Relaxed structures: amorphous Hf54Al28Si18 oxynitride with 14% N

A learned potential made each cell by melting and quenching, and DFT then relaxed it at 0 K.

A cell of the glass, with its volume free (Al11Hf20N9O55Si6), relaxed in r2SCAN+rVV10:
101
Lattice="10.617 0 0 0 10.617 0 0 0 10.617" pbc="T T T"
O 6.279 5.541 0.026
O 10.337 2.634 0.319
Hf 9.328 8.641 0.439
O 8.865 0.013 0.494
Hf 0.65 0.724 0.513
O 7.814 7.344 0.539
O 0.646 9.324 0.499
Si 1.186 5.883 0.714
Al 7.151 0.487 0.782
O 8.483 4.406 0.833
O 4.78 7.895 0.965
O 5.031 3.773 1.093
N 2.246 7.159 1.167
Hf 4.313 5.679 1.317
Al 7.538 5.81 1.412
Si 9.814 3.747 1.523
O 6.108 9.99 1.552
O 4.244 1.352 1.8
N 0.5 4.792 1.852
O 7.097 1.719 2.178
Si 5.033 9.026 2.187
O 1.361 0.319 2.3
Al 5.437 2.547 2.264
O 10.051 7.991 2.26
Hf 1.389 8.74 2.306
O 6.024 5.952 2.429
O 3.464 9.545 2.472
N 9.436 2.846 2.902
Al 2.973 0.72 3.008
O 3.215 5.292 2.957
O 8.382 5.882 3.148
Si 8.369 1.569 3.234
O 8.886 0.062 3.261
Hf 1.631 4.068 3.624
O 5.566 8.429 3.564
O 2.738 2.405 3.663
O 1.522 7.247 3.735
O 5.538 3.27 3.869
Hf 6.638 6.842 4.143
Hf 10.06 6.997 4.124
Hf 8.54 4.121 4.447
O 10.407 4.957 4.437
Al 3.043 6.545 4.462
O 8.325 8.09 4.568
O 0.172 9.097 4.561
Al 9.094 9.678 4.646
O 2.391 0.178 4.731
N 7.702 1.995 4.747
O 4.771 6.222 4.857
Si 6.009 2.212 5.016
O 4.941 1.044 5.299
O 2.149 5.243 5.275
O 1.048 2.936 5.414
Al 1.76 9.296 5.389
Al 2.502 1.872 5.538
N 7.156 5.32 5.523
O 3.001 8.019 5.634
Hf 5.089 4.712 6.174
O 8.911 10.447 6.213
O 3.648 3.184 6.317
O 9.204 3.643 6.3
O 10.178 6.622 6.281
Hf 0.579 4.655 6.439
N 6.234 2.926 6.587
Hf 7.968 1.706 6.905
O 1.215 9.117 7.074
O 2.704 0.965 7.227
O 3.797 5.738 7.287
Hf 4.653 1.661 7.438
Hf 7.906 4.937 7.43
O 6.521 0.359 7.586
Hf 3.168 7.618 7.605
Hf 10.288 10.162 7.71
O 9.779 1.522 7.798
O 5.204 8.393 7.93
O 1.576 6.324 8.035
O 1.298 3.569 8.138
O 6.04 5.163 8.161
O 9.882 4.965 8.279
O 8.072 6.767 8.368
Hf 10.264 6.94 8.352
Si 5.755 9.865 8.567
N 7.953 3.165 8.702
Hf 2.959 4.534 8.745
Al 2.581 0.119 8.883
Hf 9.995 3.075 8.982
O 9.628 8.79 8.955
N 4.462 0.208 9.073
O 0.786 0.35 9.122
N 4.353 3.022 9.126
O 2.705 8.882 9.206
Hf 6.395 7.161 9.417
O 4.072 6.555 9.639
O 6.796 9.228 9.635
Hf 6.218 3.648 9.806
O 0.008 6.604 10.373
O 2.526 1.136 10.483
Al 4.307 1.482 10.515
O 6.193 1.67 10.497
Al 3.298 7.901 10.524
O 2.315 4.869 10.601

A cell of the glass, with its volume free (Al9Hf20N9O54Si7), relaxed in r2SCAN+rVV10:
99
Lattice="10.6658 0 0 0 10.6658 0 0 0 10.6658" pbc="T T T"
Hf 6.888 4.817 0.03
O 7.867 3.059 0.392
O 6.369 6.864 0.433
Al 6.401 2.036 0.599
Hf 8.247 7.878 0.613
Hf 9.728 3.656 0.715
O 8.291 9.906 0.729
O 8.683 5.461 0.781
Si 3.527 7.44 0.816
O 1.966 7.812 0.932
O 0.716 5.213 1.03
O 3.898 5.882 1.096
O 10.233 7.907 1.092
Hf 3.895 3.856 1.467
Hf 2.982 0.581 1.6
O 4.761 1.843 1.576
O 9.695 1.739 1.679
O 5.927 4.673 1.88
O 2.254 2.373 1.997
O 7.059 1.355 2.081
N 4.395 8.208 2.08
Al 0.879 8.698 2.056
N 1.165 10.574 2.395
Hf 8.64 0.207 2.524
Hf 5.779 6.642 2.451
O 7.572 7.615 2.637
Si 0.762 5.173 2.654
O 10.43 3.866 2.788
Hf 0.538 1.929 3.03
O 2.292 4.713 2.96
O 9.702 9.076 3.224
O 4.118 10.595 3.253
Hf 5.631 1.507 3.484
O 4.234 3.246 3.549
O 0.233 6.456 3.509
Si 3.838 8.935 3.566
N 2.133 8.573 3.79
O 7.094 0.009 4.064
O 9.885 0.847 4.136
O 8.223 5.544 4.14
O 4.951 5.882 4.158
O 6.721 3.245 4.278
Hf 8.992 7.404 4.263
Al 2.642 3.782 4.478
Hf 0.487 9.95 4.483
Al 5.26 4.22 4.717
O 1.596 2.369 4.886
N 4.798 8.542 4.945
Si 7.728 4.343 5.089
Hf 1.54 7.2 5.246
O 5.187 1.164 5.539
N 1.925 5.225 5.517
O 7.622 8.168 5.613
N 10.521 8.297 5.641
Hf 6.311 9.836 5.665
O 8.893 3.563 5.85
N 3.945 3.661 5.947
Hf 5.198 6.805 6.043
N 6.451 5.013 6.11
O 1.125 0.072 6.214
Si 4.468 2.159 6.65
Al 1.58 1.747 6.665
Si 2.875 4.739 6.797
O 9.24 6.143 6.995
O 2.294 8.016 6.955
O 3.783 6.02 7.395
O 6.829 10.42 7.444
N 3.233 1.493 7.555
O 0.077 2.322 7.58
Hf 9.59 4.275 7.588
O 6.029 7.71 7.582
Hf 0.582 9.312 7.619
Hf 8.22 7.718 7.705
O 5.53 2.719 7.803
O 1.994 3.894 7.829
Al 6.376 4.292 7.813
O 9.254 9.373 7.999
O 7.938 4.054 8.584
Al 2.692 7.196 8.553
O 0.788 0.179 8.889
Si 10.6 1.514 9.039
O 5.984 5.592 8.989
O 1.155 8.083 9.093
Hf 7.647 10.538 9.236
O 9.04 1.261 9.298
Hf 4.15 1.833 9.41
O 10.484 4.745 9.421
Al 5.737 7.342 9.386
Al 1.595 4.095 9.543
O 2.086 5.839 9.511
O 9.116 7.14 9.503
O 7.109 8.546 9.535
O 4.01 7.715 9.836
O 6.081 0.889 9.957
O 0.495 2.578 10.168
O 3 3.312 10.323
Hf 0.298 6.686 10.269
O 3.295 0.353 10.38
O 5.416 3.349 10.458

A cell of the glass, with its volume free (Al11Hf20N9O57Si7), relaxed in r2SCAN+rVV10:
104
Lattice="10.8563 0 0 0 10.8563 0 0 0 10.8563" pbc="T T T"
Hf 8.006 9.283 0.465
Hf 3.914 2.693 0.642
N 6.12 2.608 0.746
O 8.707 7.292 0.731
O 6.562 5.447 0.847
O 0.863 0.755 1.012
Hf 3.487 8.564 1.088
Al 0.23 9.941 1.158
O 1.848 3.633 1.325
O 0.729 6.573 1.424
O 1.632 8.945 1.591
O 7.974 0.135 1.88
Hf 10.812 4.717 1.927
Al 6.304 4.084 1.983
Al 6.87 1.499 2.141
O 7.024 8.612 2.066
O 3.137 1.496 2.336
O 4.483 3.967 2.34
O 4.148 9.933 2.312
Hf 7.63 6.617 2.42
O 4.234 7.217 2.369
O 10.134 9.14 2.511
Al 1.815 2.596 2.745
O 9.237 5.476 2.765
O 7.486 2.965 2.876
O 0.066 2.811 3.148
Si 4.125 0.428 3.159
O 5.581 1.063 3.201
Hf 0.664 7.578 3.217
O 6.573 5.21 3.429
O 1.067 5.561 3.476
Hf 8.348 9.616 3.483
Si 4.072 4.148 3.929
Si 3.844 7.232 3.922
O 2.43 8.006 4.215
N 2.586 3.354 4.321
N 7.923 7.694 4.254
O 3.691 5.688 4.416
O 3.486 0.24 4.677
Si 10.515 2.554 4.738
Hf 7.215 3.628 4.794
O 5.197 3.555 4.879
O 6.908 10.119 4.939
O 9.489 10.525 4.879
O 8.959 2.264 4.997
Al 1.564 4.85 4.955
O 10.614 7.244 4.983
O 4.768 8.143 4.955
O 0.725 1.34 5.213
Al 6.5 8.4 5.214
O 0.062 3.927 5.511
Hf 2.677 1.959 5.995
Hf 8.884 6.948 6.028
Al 10.85 10.656 5.998
Hf 7.981 0.559 6.134
O 1.234 9.425 6.102
Hf 3.248 9.424 6.101
O 7.916 4.966 6.171
N 6.74 2.166 6.264
O 1.591 5.649 6.491
O 7.036 7.774 6.751
O 2.871 0.33 7.147
N 9.795 8.529 7.1
Hf 0.756 7.452 7.196
O 1.569 2.907 7.33
O 4.021 3.018 7.288
N 9.943 0.641 7.397
Al 0.393 4.407 7.372
Si 5.622 2.532 7.466
O 10.096 5.872 7.459
O 4.74 9.539 7.547
O 2.743 7.982 7.622
O 7.617 10.243 7.693
Al 8.014 4.239 7.816
O 9.612 3.387 7.933
O 5.294 1.139 8.315
Hf 6.359 8.673 8.439
Hf 9.435 9.754 8.55
Si 9.737 1.868 8.56
N 6.482 3.446 8.601
Al 2.771 3.461 8.68
O 1.521 4.696 8.911
O 7.859 5.493 9.049
N 5.393 6.904 8.953
Al 3.739 7.619 9.057
Hf 3.675 10.854 9.051
N 0.373 7.369 9.318
O 8.42 1.454 9.411
O 8.164 8.294 9.408
O 1.7 10.6 9.608
O 0.027 1.955 9.673
Hf 5.907 5.156 9.798
Hf 9.347 6.564 9.819
Hf 6.498 1.438 9.946
O 2.512 2.096 9.903
O 4.068 4.067 9.938
O 4.045 9.136 10.032
O 6.651 10.192 10.161
Si 1.214 1.119 10.32
Hf 1.349 6.029 10.4
O 3.104 6.929 10.578
O 4.485 0.904 10.692
O 9.888 9.873 10.696
O 10.314 5.035 10.811

A cell of the glass, with its volume free (Al11Hf20N9O55Si6), relaxed in r2SCAN+rVV10:
101
Lattice="10.6327 0 0 0 10.6327 0 0 0 10.6327" pbc="T T T"
O 7.158 5.796 0.135
O 0.823 4.157 0.213
O 3.884 5.274 0.207
O 7.917 2.415 0.35
O 6.187 8.412 0.446
Hf 4.299 9.529 0.4
Hf 9.907 8.677 0.466
Al 2.552 4.185 0.557
O 3.378 7.759 0.871
Al 0.965 0.625 1.011
O 5.721 3.546 1.029
O 9.274 4.284 1.467
O 3.224 2.907 1.553
Hf 0.074 5.737 1.619
Al 7.12 7.156 1.58
O 0.267 9.813 1.669
N 8.974 7.413 1.846
Hf 4.818 1.786 1.991
Hf 7.454 3.712 2.128
N 2.083 5.238 2.171
Al 2.615 7.021 2.277
O 4.734 10.259 2.257
O 1.17 1.726 2.364
O 6.886 5.566 2.73
O 0.961 7.405 2.778
O 6.55 2.03 3.031
O 6.314 7.908 2.991
O 9.398 1.187 3.288
Hf 2.387 3.572 3.316
O 3.559 1.547 3.651
Si 0.241 1.644 3.704
O 10.026 5.635 3.737
O 3.479 7.722 3.671
Hf 9.788 7.809 3.738
Hf 5.072 9.131 3.942
O 8.393 3.516 3.999
O 4.043 4.208 4.162
N 0.506 3.222 4.273
Al 6.671 6.473 4.272
Si 9.781 4.219 4.519
Hf 7.816 1.423 4.608
O 9.163 9.574 4.651
O 1.291 0.674 4.768
O 6.588 10.316 4.842
O 8.233 7.15 4.944
Si 2.956 0.946 5.038
Hf 2.207 7.238 5.213
O 0.602 8.348 5.248
O 5.804 7.754 5.314
O 3.71 10.16 5.422
O 6.138 5.263 5.619
O 1.479 5.453 5.662
O 9.563 1.475 5.831
Hf 4.87 3.48 5.776
Hf 7.642 8.877 5.905
O 3.271 2.177 6.043
N 6.719 2.555 6.04
Hf 10.541 10.126 6.163
N 9.589 4.335 6.268
N 3.562 7.448 6.642
Si 0.353 5.184 6.826
Al 10.419 2.519 7.025
Hf 5.365 6.566 7.046
O 1.656 9.61 7.219
Hf 7.715 3.706 7.328
N 8.905 9.696 7.344
O 4.227 4.52 7.411
O 6.552 8.19 7.541
Hf 3.586 9.28 7.505
O 1.046 3.809 7.594
O 0.152 6.565 7.623
O 0.424 0.999 7.79
Al 2.68 4.195 8.247
O 7.082 5.555 8.174
O 3.215 0.697 8.295
O 9.098 2.507 8.348
Al 1.524 10.555 8.828
Hf 9.258 0.365 8.933
O 7.153 0.512 8.871
O 6.342 3.199 8.897
O 2.266 5.738 9.009
Al 1.096 7.165 8.964
O 4.999 6.577 9.095
O 2.584 8.221 9.117
O 4.896 9.439 9.103
O 9.213 4.909 9.296
Hf 6.955 9.099 9.308
Si 8.11 6.053 9.391
O 0.176 9.52 9.391
O 8.474 7.591 9.457
O 3.088 3.035 9.569
Si 3.483 1.392 9.772
Al 6.587 1.781 9.942
Al 3.461 6.792 9.911
Hf 5.59 4.751 9.974
O 10.525 1.4 10.42
Hf 9.72 3.244 10.383
O 8.471 9.937 10.504
N 2.445 0.281 10.592
N 4.969 1.128 10.606
O 0.443 6.988 10.614

A cell of the glass, with its volume free (Al9Hf20N9O54Si7), relaxed in r2SCAN+rVV10:
99
Lattice="10.5725 0 0 0 10.5725 0 0 0 10.5725" pbc="T T T"
Hf 1.849 9.142 0.016
O 7.924 3.201 0.13
Hf 9.202 8.569 0.07
O 10.297 2.112 0.317
Hf 3.904 3.146 0.438
O 5.326 6.83 0.44
Si 8.078 4.701 0.745
Al 8.587 1.571 0.793
O 0.508 7.924 0.842
Si 4.465 8.129 0.77
O 9.775 4.834 0.923
O 5.283 9.469 1.191
O 9.008 10.256 1.253
Al 0.458 3.481 1.459
O 8.912 7.135 1.465
O 1.48 5.262 1.627
N 3.071 7.606 1.611
O 2.078 2.641 1.688
Al 0.007 6.373 1.7
O 4.076 4.811 1.817
O 2.219 10.233 1.782
O 4.541 1.838 1.972
Si 2.91 5.933 2.134
N 7.3 4.81 2.265
O 8.006 1.757 2.538
Al 8.049 6.581 2.883
Hf 2.801 1.228 2.982
O 10.245 3.195 3.015
O 6.341 7.166 3.028
Hf 1.839 8.69 3.133
Hf 6.106 1.324 3.267
O 0.689 7.041 3.329
Hf 8.767 10.102 3.307
Hf 5.462 5.412 3.521
O 0.203 9.777 3.571
O 3.273 6.14 3.722
O 9.272 5.572 3.767
O 8.522 8.178 3.83
N 6.653 10.115 3.804
Hf 8.304 3.64 3.86
O 4.397 1.366 4.522
O 1.529 1.813 4.493
N 2.625 9.866 4.536
Al 0.429 3.171 4.621
Al 0.113 6.058 4.673
O 4.349 4.134 4.801
O 1.28 4.698 4.82
O 6.953 4.861 4.832
Hf 6.693 8.232 4.762
O 6.839 2.336 4.859
O 9.268 0.52 5.021
Al 2.941 5.166 5.313
O 5.358 6.708 5.288
Hf 0.673 0.111 5.473
N 9.454 3.21 5.625
Hf 4.191 10.214 5.742
Hf 4.776 2.756 6.244
O 10.416 6.493 6.31
O 2.857 6.559 6.348
O 5.863 9.263 6.31
N 7.75 7.425 6.427
Hf 8.073 1.447 6.473
Hf 6.454 5.741 6.687
O 0.402 9.159 6.677
O 2.996 3.88 6.922
O 3.61 1.195 6.97
O 0.518 1.185 7.244
Si 9.114 6.769 7.195
O 6.159 1.51 7.269
Al 9.514 3.84 7.335
O 5.941 3.919 7.41
O 3.447 9.266 7.353
O 8.267 10.321 7.481
O 8.496 5.273 7.557
Hf 7.147 8.818 7.945
Hf 3.388 7.253 8.025
O 8.52 2.576 8.129
O 0.53 3.814 8.163
Si 0.176 8.765 8.198
Si 2.157 4.203 8.306
N 5.494 6.672 8.347
N 9.388 7.796 8.543
Hf 3.931 0.202 8.697
O 1.551 8.095 8.787
O 5.682 9.933 8.889
O 2.579 5.599 8.958
Hf 0.715 1.68 9.112
Hf 6.535 2.683 9.148
O 2.383 3.019 9.472
O 10.558 9.893 9.482
O 2.208 0.429 9.709
O 4.776 1.713 9.786
Si 5.865 5.834 9.828
O 3.711 8.7 9.93
N 5.335 4.211 10.015
O 7.351 8.691 10.068
O 7.502 5.709 10.152
O 7.219 0.972 10.401
Al 6.35 10.061 10.509

A cell of the glass, with its volume free (Al11Hf20N9O57Si7), relaxed in r2SCAN+rVV10:
104
Lattice="10.7537 0 0 0 10.7537 0 0 0 10.7537" pbc="T T T"
Hf 2.14 10.468 0.114
O 1.321 8.423 0.19
O 5.158 4.641 0.273
Al 1.381 2.859 0.442
O 3.087 3.477 0.405
Hf 5.699 8.643 0.44
Al 8.433 1.86 0.724
Si 2.725 5.059 0.823
N 7.68 8.927 0.848
Si 10.12 4.48 0.968
N 1.058 4.619 1.027
O 7.646 4.872 0.955
O 1.684 1.393 1.389
N 9.85 2.832 1.351
Hf 8.311 6.924 1.475
O 6.239 6.862 1.591
O 10.072 9.759 1.554
O 5.438 2.232 1.708
Al 6.017 5.119 1.661
Hf 2.483 7.785 1.734
O 2.134 9.904 2.129
N 9.819 5.667 2.178
O 4.333 8.552 2.212
O 7.912 1.14 2.3
N 2.921 5.679 2.425
Hf 8.377 9.856 2.522
Si 1.72 0.586 2.83
Al 6.449 1.923 3.086
Hf 0.823 5.457 3.242
O 8.61 7.924 3.203
O 5.571 4.726 3.317
O 0.197 0.754 3.447
Hf 9.683 2.508 3.45
O 1.369 7.505 3.486
O 6.394 9.416 3.54
Si 5.058 8.576 3.671
O 7.671 3.183 3.752
Al 4.072 5.57 3.82
O 2.825 1.009 3.909
O 0.377 3.666 3.923
O 5.092 7.064 4.283
O 5.909 1.09 4.513
O 8.508 10.352 4.596
Al 8.639 7.764 4.924
Hf 6.885 4.552 5.003
O 4.244 9.264 4.957
O 8.325 6.034 5.104
O 1.568 9.765 5.119
Al 1.047 7.938 5.228
Al 3.103 10.662 5.245
Hf 10.428 10.588 5.294
O 9.72 1.776 5.397
N 3.165 5.655 5.359
O 10.147 8.511 5.439
O 0.29 5.955 5.498
Hf 6.65 10.373 5.582
O 5.458 3.653 5.952
O 7.408 8.429 5.968
Hf 4.06 7.21 6.232
O 8.286 3.906 6.33
Al 9.456 5.337 6.375
O 3.691 0.661 6.738
Al 8.698 2.247 6.692
O 2.064 7.695 6.68
O 7.549 0.911 6.901
Hf 1.766 5.263 6.903
O 2.469 3.454 6.956
Hf 4.249 2.68 7.12
O 0.113 0.165 7.191
O 5.738 6.508 7.153
O 10.579 4.273 7.438
O 5.647 9.49 7.405
O 8.932 6.554 7.661
Hf 7.194 7.817 7.884
O 3.385 6.31 8.052
O 9.221 2.252 8.358
Si 0.691 10.063 8.375
O 5.428 1.499 8.5
O 2.315 9.759 8.51
O 0.071 8.593 8.67
O 8.138 9.451 8.732
Hf 4.364 10.494 8.665
Si 10.308 3.378 8.817
O 4.498 3.784 8.781
O 0.866 6.102 8.774
Hf 7.371 0.688 8.992
O 6.987 5.2 9.103
Al 9.897 6.262 9.12
Hf 4.975 5.689 9.229
Hf 2.092 7.602 9.173
O 0.843 2.799 9.54
O 5.906 7.581 9.553
O 0.424 0.022 9.836
N 9.496 4.526 9.946
O 3.44 1.06 10.088
Si 7.72 4.233 10.143
O 5.934 10.442 10.093
N 7.202 2.62 10.279
O 9.305 7.237 10.444
O 3.749 9.18 10.378
Hf 9.528 9.342 10.422
O 8.715 0.484 10.474
Hf 4.919 2.557 10.559
N 3.148 6.468 10.684
